Relaxed structures from a DFT study of C substituting for Si at the (101) twin boundary in C54 TiSi2

They can include metastable forms and reference structures, such as a clean host or a free molecule. Learned potentials proposed many of the starting structures, and made any amorphous part.

A periodic cell (CSi111Ti56), relaxed in r2SCAN with the first 20 atoms held:
168
Lattice="8.228 4.885 0 -8.228 4.885 0 0 0 28.9399" pbc="T T T"
Si 2.457 2.661 0
Ti -3.067 2.868 0
Si -0.41 2.869 0
Si -6.571 5.103 0
Si 1.657 5.103 0
Si -3.704 5.312 0
Ti -1.047 5.31 0
Si 4.524 5.312 0
Ti 7.181 5.31 0
Si 2.457 7.546 0
Ti -3.067 7.753 0
Si -0.41 7.754 0
Ti 1.037 1.695 1.979
Ti -5.151 4.137 1.979
Ti 3.077 4.137 1.979
Ti 1.037 6.58 1.979
Ti 1.037 1.695 26.961
Ti -5.151 4.137 26.961
Ti 3.077 4.137 26.961
Ti 1.037 6.58 26.961
Si 0.29 4.135 2.037
Si -4.405 6.577 2.037
Si 3.823 6.577 2.037
Si 0.29 9.02 2.038
Si -1.76 1.704 2.066
Si -2.355 4.147 2.066
Si 5.873 4.147 2.066
Si -1.76 6.59 2.066
Si -0.306 0.54 4.127
Si -3.808 2.981 4.128
Ti -1.031 2.98 4.128
Si 1.76 2.953 4.095
Si 4.419 2.982 4.126
Si -5.875 5.395 4.093
Ti -3.086 5.421 4.127
Si -0.306 5.425 4.127
Si 2.352 5.395 4.093
Ti 5.143 5.422 4.127
Si 1.76 7.838 4.094
Ti -1.03 7.866 4.127
Si -2.362 1.817 6.2
Si 0.308 1.804 6.196
Si -4.428 4.245 6.192
Ti 1.025 4.245 6.173
Si 3.801 4.244 6.192
Si -1.755 4.259 6.199
Si 6.477 4.26 6.201
Ti -5.143 6.686 6.171
Si -2.364 6.704 6.197
Si 0.309 6.689 6.195
Ti 3.084 6.684 6.173
Ti 1.026 9.13 6.172
Ti -1.029 0.646 8.287
Ti -3.089 3.08 8.285
Si -0.31 3.085 8.27
Si 2.361 3.076 8.258
Ti 5.14 3.086 8.278
Si -6.477 5.518 8.26
Si -3.799 5.525 8.26
Ti -1.028 5.529 8.28
Si 1.747 5.515 8.26
Si 4.423 5.523 8.264
Si -0.308 7.975 8.266
Si 2.359 7.958 8.255
Ti 1.025 1.913 10.341
Ti -5.147 4.347 10.327
Ti 3.087 4.344 10.348
Si -2.337 4.366 10.341
Si 0.309 4.353 10.346
Si -4.445 6.793 10.312
Si -1.746 6.823 10.345
Ti 1.024 6.799 10.335
Si 3.806 6.782 10.331
Si 0.294 9.239 10.348
Si -1.757 1.929 10.376
Si 5.869 4.369 10.368
Si -3.822 3.175 12.407
Si 1.771 3.185 12.409
Si 4.43 3.189 12.417
Si -5.893 5.63 12.38
Ti -3.097 5.627 12.435
Si 2.346 5.622 12.404
Si -0.32 5.662 12.43
Ti -1.033 8.09 12.445
Si 1.748 8.068 12.399
Si -0.3 0.759 12.453
Ti -1.04 3.209 12.494
Ti 5.158 5.63 12.501
Si 0.411 2.035 14.47
Ti 3.141 1.987 14.47
Si -2.434 2.23 14.47
Si -4.529 4.418 14.47
Si 3.715 4.439 14.47
Ti -7.164 4.473 14.47
Ti 1.049 4.482 14.47
Si 6.563 4.616 14.47
Si -1.642 4.756 14.47
C -3.166 5.815 14.47
Si 0.347 6.929 14.47
Ti 3.064 6.894 14.47
Ti -1.04 3.209 16.445
Ti 5.158 5.63 16.439
Si -0.3 0.759 16.487
Si -3.821 3.175 16.533
Si 1.771 3.186 16.531
Si 4.43 3.189 16.523
Ti -3.097 5.627 16.504
Si 2.347 5.622 16.536
Si -0.321 5.662 16.51
Ti -1.034 8.09 16.494
Si 1.747 8.068 16.541
Si -5.893 5.63 16.56
Si -1.757 1.929 18.564
Ti 1.025 1.914 18.599
Ti -5.147 4.347 18.613
Ti 3.087 4.345 18.592
Si -2.338 4.365 18.598
Si 0.309 4.353 18.593
Si 5.869 4.369 18.571
Si -4.445 6.793 18.627
Si -1.746 6.823 18.595
Ti 1.025 6.799 18.605
Si 3.806 6.783 18.608
Si 0.295 9.24 18.592
Ti -1.029 0.645 20.652
Ti -3.089 3.08 20.655
Si -0.31 3.084 20.67
Si 2.361 3.076 20.683
Ti 5.14 3.086 20.662
Si -6.478 5.519 20.68
Si -3.799 5.525 20.68
Ti -1.028 5.529 20.66
Si 1.747 5.516 20.68
Si 4.423 5.523 20.676
Si -0.308 7.975 20.673
Si 2.359 7.958 20.685
Si -2.362 1.817 22.739
Si 0.308 1.804 22.744
Si -4.428 4.245 22.748
Si 3.801 4.245 22.748
Si -1.754 4.258 22.74
Si 6.478 4.26 22.739
Si -2.364 6.704 22.743
Si 0.309 6.69 22.745
Ti 1.026 4.245 22.767
Ti -5.144 6.686 22.768
Ti 3.084 6.685 22.767
Ti 1.026 9.13 22.768
Si -0.306 0.54 24.813
Si -3.808 2.981 24.812
Ti -1.03 2.979 24.812
Si 1.76 2.954 24.846
Si 4.419 2.981 24.814
Si -5.875 5.396 24.847
Ti -3.085 5.421 24.813
Si -0.306 5.424 24.813
Si 2.353 5.396 24.848
Ti 5.143 5.421 24.813
Si 1.76 7.838 24.846
Ti -1.03 7.865 24.813
Si -1.759 1.704 26.873
Si -2.356 4.147 26.873
Si 0.29 4.135 26.903
Si 5.872 4.147 26.873
Si -4.405 6.577 26.904
Si -1.759 6.59 26.874
Si 3.823 6.577 26.903
Si 0.29 9.02 26.902

A periodic cell (CSi111Ti56), relaxed in r2SCAN with the first 20 atoms held:
168
Lattice="8.228 4.885 0 -8.228 4.885 0 0 0 28.9399" pbc="T T T"
Si 2.457 2.661 0
Ti -3.067 2.868 0
Si -0.41 2.869 0
Si -6.571 5.103 0
Si 1.657 5.103 0
Si -3.704 5.312 0
Ti -1.047 5.31 0
Si 4.524 5.312 0
Ti 7.181 5.31 0
Si 2.457 7.546 0
Ti -3.067 7.753 0
Si -0.41 7.754 0
Ti 1.037 1.695 1.979
Ti -5.151 4.137 1.979
Ti 3.077 4.137 1.979
Ti 1.037 6.58 1.979
Ti 1.037 1.695 26.961
Ti -5.151 4.137 26.961
Ti 3.077 4.137 26.961
Ti 1.037 6.58 26.961
Si 0.291 4.135 2.037
Si -4.404 6.577 2.037
Si 3.824 6.577 2.037
Si 0.291 9.02 2.036
Si -1.759 1.705 2.066
Si -2.355 4.148 2.066
Si 5.873 4.147 2.066
Si -1.76 6.59 2.065
Si -0.308 0.54 4.126
Si -3.809 2.983 4.126
Ti -1.03 2.981 4.125
Si 1.76 2.954 4.091
Si 4.421 2.984 4.125
Si -5.875 5.396 4.092
Ti -3.086 5.423 4.125
Si -0.307 5.426 4.125
Si 2.353 5.397 4.093
Ti 5.144 5.423 4.126
Si 1.76 7.839 4.092
Ti -1.029 7.865 4.125
Si -2.363 1.818 6.198
Si 0.314 1.803 6.188
Si -4.425 4.247 6.194
Ti 1.027 4.244 6.167
Si 3.803 4.247 6.192
Si -1.753 4.262 6.195
Si 6.476 4.259 6.197
Ti -5.141 6.688 6.169
Si -2.362 6.703 6.197
Si 0.311 6.69 6.191
Ti 3.086 6.689 6.171
Ti 1.029 9.129 6.171
Si -0.318 3.087 8.25
Si 1.752 5.516 8.249
Ti -1.026 0.642 8.278
Ti -3.087 3.09 8.282
Si 2.363 3.073 8.254
Ti 5.139 3.087 8.279
Si -6.479 5.513 8.256
Si -3.807 5.532 8.265
Ti -1.03 5.531 8.275
Si 4.422 5.53 8.268
Si -0.308 7.97 8.262
Si 2.365 7.961 8.26
Si -1.765 1.92 10.341
Ti 1.035 1.913 10.325
Si 0.323 4.348 10.301
Ti -5.153 4.36 10.346
Si -2.372 4.388 10.347
Ti 3.076 4.352 10.338
Si -4.422 6.794 10.331
Ti 1.033 6.796 10.325
Si 3.808 6.798 10.347
Si 5.865 4.377 10.359
Si -1.761 6.824 10.354
Si 0.29 9.239 10.355
Si -0.229 0.735 12.446
Ti -1.034 3.22 12.432
Si 1.754 3.155 12.426
Si 4.386 3.208 12.415
Si -5.916 5.636 12.442
Si 2.357 5.622 12.402
Si -0.272 5.662 12.372
Si 1.749 8.061 12.4
Si -3.802 3.203 12.453
Ti 5.166 5.642 12.474
Ti -3.066 5.651 12.484
Ti -1.044 8.07 12.47
Ti 3.102 2.032 14.47
Si -2.325 2.14 14.47
C -0.802 3.172 14.469
Ti 0.98 4.408 14.47
Ti -7.17 4.453 14.47
Si -4.501 4.477 14.47
Si 3.715 4.475 14.47
Si 6.709 4.726 14.47
Si -1.59 4.88 14.47
Si 0.38 6.886 14.47
Ti 3.064 6.913 14.47
Si -2.497 7.226 14.47
Si -0.229 0.734 16.494
Si -3.802 3.202 16.486
Ti -1.033 3.219 16.508
Si 1.754 3.154 16.514
Si 4.386 3.207 16.525
Si -5.915 5.635 16.499
Si 2.357 5.621 16.539
Ti 5.166 5.642 16.466
Ti -3.066 5.651 16.456
Ti -1.043 8.07 16.471
Si 1.749 8.06 16.541
Si -0.272 5.661 16.568
Si -1.765 1.919 18.598
Ti 1.035 1.913 18.615
Si 0.324 4.349 18.639
Ti -5.152 4.36 18.594
Si -2.372 4.387 18.592
Ti 3.077 4.352 18.602
Si 5.866 4.376 18.581
Si -4.422 6.794 18.609
Si -1.76 6.823 18.586
Ti 1.033 6.796 18.615
Si 3.809 6.798 18.593
Si 0.291 9.24 18.584
Ti -1.026 0.641 20.662
Ti -3.087 3.089 20.658
Si -0.318 3.087 20.69
Si 2.363 3.074 20.686
Ti 5.138 3.087 20.661
Si -6.48 5.513 20.684
Si -3.807 5.532 20.675
Ti -1.03 5.531 20.665
Si 1.752 5.517 20.691
Si 4.422 5.529 20.672
Si -0.307 7.97 20.678
Si 2.365 7.961 20.68
Si -2.362 1.817 22.742
Si -4.425 4.247 22.746
Si 3.804 4.248 22.748
Si -1.754 4.261 22.744
Si 6.475 4.259 22.742
Si -2.362 6.703 22.743
Si 0.311 6.691 22.748
Si 0.314 1.804 22.752
Ti 1.027 4.244 22.773
Ti -5.141 6.688 22.77
Ti 3.086 6.689 22.769
Ti 1.029 9.13 22.769
Si -0.308 0.54 24.814
Si -3.809 2.983 24.814
Ti -1.03 2.98 24.815
Si 1.76 2.954 24.849
Si 4.421 2.983 24.815
Si -5.875 5.396 24.848
Ti -3.086 5.423 24.815
Si -0.307 5.426 24.815
Si 2.352 5.397 24.848
Ti 5.143 5.423 24.814
Si 1.76 7.839 24.848
Ti -1.029 7.865 24.815
Si -1.759 1.705 26.874
Si -2.355 4.147 26.875
Si 0.29 4.136 26.903
Si 5.873 4.147 26.874
Si -4.404 6.577 26.903
Si -1.759 6.59 26.875
Si 3.824 6.578 26.903
Si 0.29 9.02 26.904

A periodic cell (CSi111Ti56), relaxed in r2SCAN with the first 20 atoms held:
168
Lattice="8.228 4.885 0 -8.228 4.885 0 0 0 28.9399" pbc="T T T"
Si 2.457 2.661 0
Ti -3.067 2.868 0
Si -0.41 2.869 0
Si -6.571 5.103 0
Si 1.657 5.103 0
Si -3.704 5.312 0
Ti -1.047 5.31 0
Si 4.524 5.312 0
Ti 7.181 5.31 0
Si 2.457 7.546 0
Ti -3.067 7.753 0
Si -0.41 7.754 0
Ti 1.037 1.695 1.979
Ti -5.151 4.137 1.979
Ti 3.077 4.137 1.979
Ti 1.037 6.58 1.979
Ti 1.037 1.695 26.961
Ti -5.151 4.137 26.961
Ti 3.077 4.137 26.961
Ti 1.037 6.58 26.961
Si 0.292 4.135 2.038
Si -4.403 6.577 2.038
Si 3.825 6.577 2.039
Si 0.291 9.02 2.038
Si -1.758 1.705 2.068
Si -2.354 4.148 2.067
Si 5.875 4.148 2.068
Si -1.758 6.59 2.067
Si -0.301 0.54 4.13
Si -3.803 2.984 4.128
Ti -1.026 2.98 4.131
Si 1.765 2.95 4.093
Si 4.424 2.984 4.129
Si -5.869 5.394 4.094
Ti -3.08 5.424 4.13
Si -0.302 5.425 4.127
Si 2.359 5.394 4.093
Ti 5.149 5.424 4.133
Si 1.766 7.837 4.093
Ti -1.025 7.866 4.128
Si -2.354 1.819 6.21
Si 0.318 1.801 6.198
Si -4.415 4.245 6.198
Ti 1.037 4.239 6.169
Si 3.812 4.243 6.2
Si -1.742 4.259 6.204
Si 6.484 4.265 6.206
Ti -5.133 6.684 6.171
Si -2.355 6.708 6.206
Si 0.322 6.689 6.187
Ti 3.097 6.683 6.17
Ti 1.035 9.129 6.17
Si 1.763 5.508 8.246
Si 2.377 7.957 8.248
Ti -1.021 0.648 8.298
Ti -3.066 3.094 8.306
Si -0.291 3.087 8.281
Si 2.372 3.066 8.258
Ti 5.158 3.087 8.301
Si -6.469 5.511 8.255
Si -3.793 5.53 8.27
Ti -1.015 5.533 8.273
Si 4.435 5.532 8.274
Si -0.297 7.975 8.261
Ti 1.039 1.895 10.336
Ti -5.158 4.346 10.335
Si 0.312 4.338 10.313
Ti 3.081 4.357 10.338
Si -4.415 6.787 10.341
Ti 1.052 6.801 10.296
Si 3.818 6.797 10.348
Si 0.303 9.227 10.34
Si -1.746 1.941 10.4
Si -2.314 4.398 10.381
Si 5.874 4.381 10.386
Si -1.728 6.818 10.361
Si -0.32 0.751 12.424
Si -3.813 3.226 12.432
Si 1.76 3.198 12.398
Si 4.4 3.181 12.422
Si -5.891 5.616 12.411
Si 2.332 5.626 12.387
Si 1.714 8.035 12.393
Ti -0.989 3.335 12.493
Ti 5.118 5.637 12.495
Ti -2.983 5.657 12.502
Ti -1.046 7.965 12.508
C -0.688 5.593 13.251
Si -2.415 2.24 14.434
Si 6.576 4.657 14.437
Si 0.345 6.857 14.434
Si 0.384 2.016 14.462
Ti 3.042 2.016 14.477
Ti -7.21 4.446 14.464
Si -4.526 4.474 14.474
Ti 0.968 4.47 14.46
Si 3.679 4.456 14.462
Ti 3.043 6.906 14.459
Si -1.735 4.713 14.606
Si -2.57 7.189 14.559
Ti 5.142 5.648 16.43
Si -0.31 0.753 16.509
Si -3.839 3.203 16.511
Ti -1.045 3.194 16.475
Si 1.733 3.187 16.543
Si 4.345 3.216 16.541
Si -5.906 5.629 16.544
Si 2.337 5.629 16.536
Ti -3.125 5.657 16.496
Ti -1.056 8.088 16.457
Si 1.741 8.07 16.535
Si -0.298 5.657 16.568
Si -1.777 1.939 18.569
Ti 1.007 1.911 18.608
Ti -5.162 4.351 18.6
Si -2.374 4.38 18.582
Si 0.289 4.35 18.617
Ti 3.063 4.357 18.607
Si 5.856 4.382 18.563
Si -4.442 6.794 18.618
Si -1.774 6.824 18.577
Ti 1.018 6.796 18.606
Si 3.794 6.793 18.599
Si 0.283 9.234 18.601
Ti -1.042 0.648 20.649
Ti -3.101 3.087 20.654
Si -0.329 3.087 20.68
Si 2.345 3.073 20.683
Ti 5.126 3.092 20.654
Si -6.489 5.515 20.68
Si -3.815 5.529 20.677
Ti -1.04 5.534 20.655
Si 1.741 5.517 20.685
Si 4.412 5.53 20.672
Si -0.323 7.975 20.674
Si 2.35 7.959 20.681
Si -2.371 1.821 22.738
Si 0.302 1.804 22.745
Si -4.434 4.248 22.746
Si 3.794 4.248 22.745
Si -1.762 4.263 22.739
Si 6.467 4.264 22.736
Si -2.371 6.707 22.738
Si 0.301 6.69 22.745
Ti 1.018 4.245 22.769
Ti -5.151 6.689 22.766
Ti 3.078 6.689 22.766
Ti 1.019 9.13 22.767
Si -0.311 0.541 24.813
Si -3.814 2.982 24.813
Ti -1.035 2.981 24.811
Si 1.756 2.955 24.847
Si 4.414 2.983 24.812
Si -5.879 5.398 24.847
Ti -3.09 5.423 24.812
Si -0.311 5.427 24.813
Si 2.348 5.398 24.847
Ti 5.138 5.423 24.811
Si 1.755 7.84 24.846
Ti -1.035 7.867 24.81
Si -1.76 1.705 26.873
Si -2.357 4.148 26.873
Si 0.289 4.135 26.903
Si 5.871 4.148 26.873
Si -4.405 6.578 26.903
Si -1.76 6.59 26.872
Si 3.822 6.578 26.903
Si 0.289 9.02 26.902

A periodic cell (CSi111Ti56), relaxed in r2SCAN with the first 20 atoms held:
168
Lattice="8.228 4.885 0 -8.228 4.885 0 0 0 28.9399" pbc="T T T"
Si 2.457 2.661 0
Ti -3.067 2.868 0
Si -0.41 2.869 0
Si -6.571 5.103 0
Si 1.657 5.103 0
Si -3.704 5.312 0
Ti -1.047 5.31 0
Si 4.524 5.312 0
Ti 7.181 5.31 0
Si 2.457 7.546 0
Ti -3.067 7.753 0
Si -0.41 7.754 0
Ti 1.037 1.695 1.979
Ti -5.151 4.137 1.979
Ti 3.077 4.137 1.979
Ti 1.037 6.58 1.979
Ti 1.037 1.695 26.961
Ti -5.151 4.137 26.961
Ti 3.077 4.137 26.961
Ti 1.037 6.58 26.961
Si 0.287 4.136 2.041
Si -4.401 6.578 2.042
Si 3.826 6.578 2.042
Si 0.289 9.021 2.042
Si -1.758 1.707 2.071
Si -2.356 4.15 2.071
Si 5.872 4.15 2.071
Si -1.757 6.592 2.071
Si -0.303 0.547 4.136
Si -3.811 2.988 4.137
Ti -1.032 2.987 4.136
Si 1.758 2.96 4.1
Si 4.418 2.989 4.136
Si -5.872 5.403 4.1
Ti -3.081 5.429 4.138
Si -0.302 5.432 4.136
Si 2.357 5.404 4.102
Ti 5.147 5.429 4.136
Si 1.758 7.846 4.102
Ti -1.032 7.872 4.137
Si -2.366 1.831 6.213
Si 0.31 1.813 6.204
Si -4.423 4.258 6.21
Si -1.749 4.272 6.214
Ti 1.03 4.256 6.185
Si 3.807 4.259 6.204
Si 6.479 4.272 6.216
Ti -5.145 6.697 6.186
Si -2.362 6.713 6.215
Si 0.307 6.702 6.207
Ti 3.082 6.703 6.194
Ti 1.036 9.14 6.193
Ti -1.025 0.664 8.302
Ti -3.08 3.101 8.304
Si -0.313 3.103 8.274
Si 2.353 3.094 8.269
Ti 5.142 3.098 8.301
Si -6.476 5.533 8.281
Si -3.8 5.54 8.28
Ti -1.03 5.545 8.306
Si 1.749 5.545 8.273
Si 4.421 5.543 8.278
Si -0.3 7.984 8.286
Si 2.372 7.994 8.306
Si 0.302 4.364 10.34
Ti 3.076 4.386 10.336
Si -4.422 6.834 10.319
Si 3.804 6.83 10.348
Si -1.764 1.942 10.379
Ti 1.042 1.919 10.356
Si -2.37 4.396 10.384
Si 5.883 4.384 10.376
Si -1.763 6.827 10.39
Ti 1.031 6.826 10.364
Si 0.302 9.258 10.359
Ti -5.165 4.436 10.475
Si -0.274 0.767 12.432
Si -3.772 3.128 12.447
Si 1.751 3.237 12.388
Si 4.375 3.178 12.406
Si -0.303 5.649 12.433
Si 2.341 5.633 12.404
Si 1.786 8.169 12.413
Ti -1.025 3.191 12.477
Ti -3.18 5.605 12.482
Ti 5.146 5.599 12.492
Ti -1.022 8.095 12.495
C -5.688 5.209 12.607
Ti 3.008 1.905 14.318
Si -4.525 4.378 14.449
Ti -7.145 4.487 14.436
Si -1.665 4.661 14.442
Si -2.468 7.085 14.431
Si 0.376 2.023 14.456
Si -2.438 2.192 14.466
Si 3.676 4.401 14.451
Ti 1.032 4.466 14.464
Si 6.578 4.667 14.464
Si 0.417 6.915 14.462
Ti 3.075 6.859 14.473
Ti -1.041 3.181 16.435
Ti -3.08 5.605 16.412
Ti 5.134 5.599 16.432
Ti -1.049 8.063 16.427
Si -0.292 0.739 16.495
Si -3.83 3.157 16.509
Si 1.753 3.159 16.506
Si 4.402 3.154 16.468
Si -5.866 5.615 16.497
Si -0.294 5.63 16.49
Si 2.345 5.602 16.531
Si 1.753 8.054 16.52
Si -1.763 1.915 18.547
Si -2.359 4.359 18.547
Si 5.87 4.353 18.545
Si -1.758 6.799 18.546
Ti 1.034 1.892 18.579
Ti -5.149 4.334 18.575
Si 0.305 4.33 18.581
Ti 3.083 4.322 18.579
Si -4.418 6.765 18.579
Ti 1.025 6.776 18.587
Si 3.804 6.769 18.593
Si 0.303 9.218 18.581
Ti -1.031 0.629 20.631
Ti -3.087 3.071 20.633
Ti 5.14 3.07 20.63
Ti -1.03 5.515 20.631
Si -0.311 3.07 20.652
Si 2.361 3.054 20.662
Si -6.48 5.497 20.66
Si -3.805 5.51 20.654
Si 1.749 5.496 20.663
Si 4.424 5.51 20.658
Si 2.36 7.94 20.661
Si -0.313 7.955 20.655
Si -2.364 1.808 22.723
Si 0.309 1.792 22.729
Si -4.426 4.234 22.73
Si 3.801 4.234 22.731
Si -1.752 4.251 22.722
Si 6.476 4.251 22.722
Si -2.365 6.693 22.722
Si 0.309 6.677 22.731
Ti 1.027 4.232 22.753
Ti -5.144 6.675 22.753
Ti 3.084 6.675 22.752
Ti 1.027 9.118 22.753
Si -0.306 0.533 24.803
Si 1.757 2.947 24.839
Si -3.809 2.975 24.803
Ti -1.031 2.973 24.801
Si 4.419 2.975 24.803
Si -5.873 5.389 24.839
Ti -3.084 5.416 24.801
Si -0.307 5.418 24.803
Si 2.354 5.389 24.839
Ti 5.144 5.415 24.802
Si 1.758 7.832 24.839
Ti -1.031 7.858 24.801
Si -1.757 1.702 26.869
Si -2.357 4.145 26.868
Si 0.29 4.134 26.898
Si 5.871 4.145 26.869
Si -4.404 6.576 26.898
Si -1.757 6.587 26.869
Si 3.824 6.576 26.898
Si 0.29 9.019 26.898

A slab (CSi111Ti56), relaxed in r2SCAN with the first 20 atoms held:
168
Lattice="8.228 4.885 0 -8.228 4.885 0 0 0 39.89" pbc="T T F"
Ti 1.039 1.684 16.907
Ti -5.15 4.126 16.907
Ti 3.078 4.126 16.907
Ti 1.039 6.569 16.907
Si 2.454 2.659 18.899
Ti -3.07 2.854 18.903
Si -0.406 2.855 18.904
Si -6.565 5.101 18.899
Si 1.663 5.101 18.899
Si -3.705 5.297 18.904
Ti -1.041 5.296 18.903
Si 4.523 5.297 18.904
Ti 7.187 5.296 18.903
Si 2.454 7.544 18.899
Ti -3.07 7.739 18.903
Si -0.406 7.74 18.904
Ti 1.041 1.681 20.889
Ti -5.151 4.123 20.889
Ti 3.077 4.123 20.889
Ti 1.041 6.566 20.889
Si -5.646 5.58 6.353
Si -0.524 5.703 6.38
Si 2.74 6.171 6.447
Si 1.499 8.293 6.443
Si -0.332 0.768 6.492
Si -3.635 3.206 6.52
Ti -1.065 3.205 6.527
Ti -3.054 5.625 6.485
Ti 5.254 5.639 6.506
Ti -1.061 8.101 6.499
Si 4.588 3.207 6.57
Si 1.329 4.149 6.588
Ti 1.052 1.946 8.393
Ti -5.145 4.311 8.507
Ti 3.104 4.379 8.471
Si -4.457 6.784 8.482
Si -1.767 6.779 8.542
Ti 1.044 6.761 8.468
Si 0.306 9.248 8.55
Si -1.735 1.894 8.569
Si -2.361 4.349 8.563
Si 5.911 4.338 8.57
Si 3.882 6.788 8.594
Si 0.201 4.334 8.694
Ti -1.028 0.617 10.64
Ti -3.079 3.07 10.637
Si 2.378 3.102 10.587
Ti 5.149 3.064 10.622
Si -3.832 5.519 10.615
Ti -1.033 5.509 10.629
Si 1.763 5.537 10.613
Si -6.487 5.552 10.574
Si -0.293 7.946 10.629
Si 2.359 7.974 10.617
Si -0.297 3.043 10.684
Si 4.427 5.503 10.651
Si -2.361 1.794 12.706
Si 0.324 1.79 12.72
Si -4.42 4.241 12.693
Si -1.752 4.241 12.707
Ti 1.037 4.235 12.7
Si 3.802 4.234 12.7
Si 6.481 4.234 12.705
Ti -5.146 6.682 12.694
Si -2.371 6.684 12.701
Si 0.313 6.679 12.703
Ti 3.089 6.68 12.704
Ti 1.031 9.126 12.692
Si -0.305 0.518 14.772
Si 1.764 2.948 14.793
Si -3.811 2.966 14.766
Ti -1.029 2.961 14.774
Si 4.421 2.964 14.767
Si -5.87 5.389 14.788
Ti -3.082 5.405 14.773
Si -0.304 5.406 14.767
Si 2.357 5.389 14.791
Ti 5.145 5.405 14.773
Ti -1.03 7.845 14.774
Si 1.76 7.832 14.787
Si -1.758 1.69 16.837
Si -2.354 4.133 16.836
Si 5.874 4.132 16.836
Si -1.756 6.575 16.837
Si 0.293 4.123 16.862
Si -4.403 6.565 16.863
Si 3.825 6.566 16.862
Si 0.293 9.008 16.864
Si 0.291 4.121 20.943
Si -4.403 6.563 20.943
Si 3.826 6.564 20.942
Si 0.291 9.006 20.944
Si -1.756 1.69 20.973
Si -2.355 4.132 20.973
Si 5.874 4.132 20.973
Si -1.756 6.575 20.972
Si -0.305 0.525 23.038
Si 1.759 2.938 23.005
Si -3.807 2.967 23.037
Ti -1.032 2.965 23.041
Si 4.422 2.966 23.036
Si -5.872 5.381 23.004
Ti -3.08 5.406 23.039
Si -0.306 5.409 23.037
Si 2.356 5.38 23.002
Ti 5.146 5.407 23.038
Ti -1.03 7.849 23.038
Si 1.761 7.823 23.003
Si -2.364 1.806 25.117
Si 0.307 1.788 25.111
Si -4.421 4.228 25.105
Si -1.749 4.249 25.121
Ti 1.031 4.227 25.087
Si 3.802 4.229 25.106
Si 6.477 4.248 25.112
Ti -5.143 6.67 25.086
Si -2.364 6.691 25.114
Si 0.314 6.669 25.103
Ti 3.083 6.668 25.084
Ti 1.031 9.113 25.083
Ti -1.033 0.633 27.202
Ti -3.085 3.072 27.21
Si -0.302 3.072 27.193
Si 2.368 3.06 27.172
Ti 5.146 3.071 27.202
Si -6.472 5.5 27.167
Si -3.797 5.512 27.177
Ti -1.031 5.517 27.218
Si 1.742 5.494 27.175
Si 4.422 5.51 27.174
Si 2.364 7.94 27.164
Si -0.323 7.955 27.157
Ti -5.149 4.329 29.238
Si -4.407 6.767 29.243
Ti 1.019 6.775 29.242
Si 3.808 6.761 29.235
Si 0.304 9.207 29.2
Si -1.753 1.939 29.298
Ti 1.053 1.894 29.258
Si 0.29 4.331 29.284
Ti 3.085 4.317 29.261
Si -2.355 4.378 29.295
Si 5.859 4.383 29.284
Si -1.73 6.838 29.301
Si -0.172 0.732 31.192
Si -3.876 3.147 31.313
Si 4.432 3.167 31.319
Si -5.85 5.602 31.336
Si 2.313 5.594 31.301
Si 1.735 8.035 31.311
Si 1.783 3.173 31.36
Ti -3.092 5.592 31.443
Ti 5.133 5.612 31.414
Si -0.363 5.652 31.375
Ti -1.04 8.133 31.447
Ti -1.05 3.163 31.482
Si 3.581 4.45 33.325
Si 6.935 5.372 33.299
Ti 2.997 6.859 33.339
Ti -7.134 4.447 33.36
Ti 0.98 4.488 33.395
Ti -4.936 6.808 33.387
Si 0.37 6.921 33.405
Si 0.636 2.04 33.461
Si -2.72 2.418 33.456
Si -4.565 4.346 33.525
Si -1.637 4.712 33.554
C -3.232 5.667 33.606
